Relaxed structures from a DFT study of perovskite SrTiO3 with 1 Zr for Ti in 4 formula units; (110) film at 0% biaxial strain

They can include metastable forms, forms that only their symmetry keeps from distorting, and reference structures, such as a clean host or a free molecule. Many lattices were held, and may come from another functional. Learned potentials proposed many of the starting structures, and made any amorphous part.

A crystal, started in the perovskite structure (12 O, 4 Sr, 3 Ti and 1 Zr atoms), relaxed in PBEsol while clamped as a (110) film:
20
Lattice="3.9329 3.9472 0.0174 3.9473 -3.9473 0 0 0 -7.8945" pbc="T T T"
O 3.928 -2.375 -6.134
O 5.505 -0.143 -6.08
Zr 5.806 1.88 -5.923
Ti 5.811 -2.071 -5.843
O 2.231 -0.014 -5.84
O 3.791 2.241 -5.793
O 5.667 -1.946 -3.978
Sr 3.84 -0.117 -3.865
Sr 7.778 -0.081 -3.853
O 6.022 1.791 -3.891
O 3.871 1.857 -2.166
O 1.857 -0.065 -2.128
Ti 5.753 1.822 -1.978
O 5.873 -0.07 -1.892
Ti 1.824 1.816 -1.909
O 3.883 -2.015 -1.848
Sr 3.802 -0.147 -0.051
O 2.07 1.79 -0.068
O 5.681 2.051 -0.089
Sr 3.78 3.793 -0.044

A crystal, started in the perovskite structure (12 O, 4 Sr, 3 Ti and 1 Zr atoms), relaxed in r2SCAN+rVV10 while clamped as a (110) film:
20
Lattice="3.9403 3.9508 0.0168 3.9529 -3.9529 0 0 0 -7.9058" pbc="T T T"
O 3.932 -2.39 -6.104
O 5.505 -0.15 -6.059
Ti 5.823 -2.074 -5.86
O 2.23 -0.018 -5.868
Zr 5.819 1.88 -5.934
O 3.794 2.235 -5.827
O 5.705 -1.971 -3.981
Sr 3.849 -0.113 -3.877
Sr 7.792 -0.084 -3.867
O 5.995 1.809 -3.895
O 1.849 -0.066 -2.104
O 3.875 1.849 -2.136
Ti 5.771 1.828 -1.983
O 3.887 -2.011 -1.878
O 5.888 -0.072 -1.913
Ti 1.831 1.827 -1.92
Sr 3.818 -0.132 -0.06
O 2.037 1.81 -0.067
O 5.714 2.018 -0.089
Sr 3.805 3.809 -0.054

A crystal, started in the perovskite structure (12 O, 4 Sr, 3 Ti and 1 Zr atoms), relaxed in LDA while clamped as a (110) film:
20
Lattice="3.8824 3.9172 0.0277 3.9082 -3.9082 0 0 0 -7.8164" pbc="T T T"
O 3.884 -2.381 -6.092
O 5.399 -0.141 -5.954
Zr 5.74 1.871 -5.855
Ti 5.751 -2.046 -5.799
O 2.231 -0.014 -5.819
O 3.737 2.251 -5.701
O 2.096 -2.094 -3.866
O 5.576 -1.979 -3.923
Sr 3.8 -0.105 -3.829
Sr 7.698 -0.057 -3.804
O 3.813 1.833 -2.158
O 1.821 -0.073 -2.051
Ti 5.703 1.828 -1.952
O 5.811 -0.073 -1.908
Ti 1.817 1.822 -1.9
O 3.83 -1.989 -1.798
Sr 3.775 -0.127 -0.054
O 2.059 1.82 -0.05
O 5.569 1.979 -0.076
Sr 3.752 3.769 -0.056
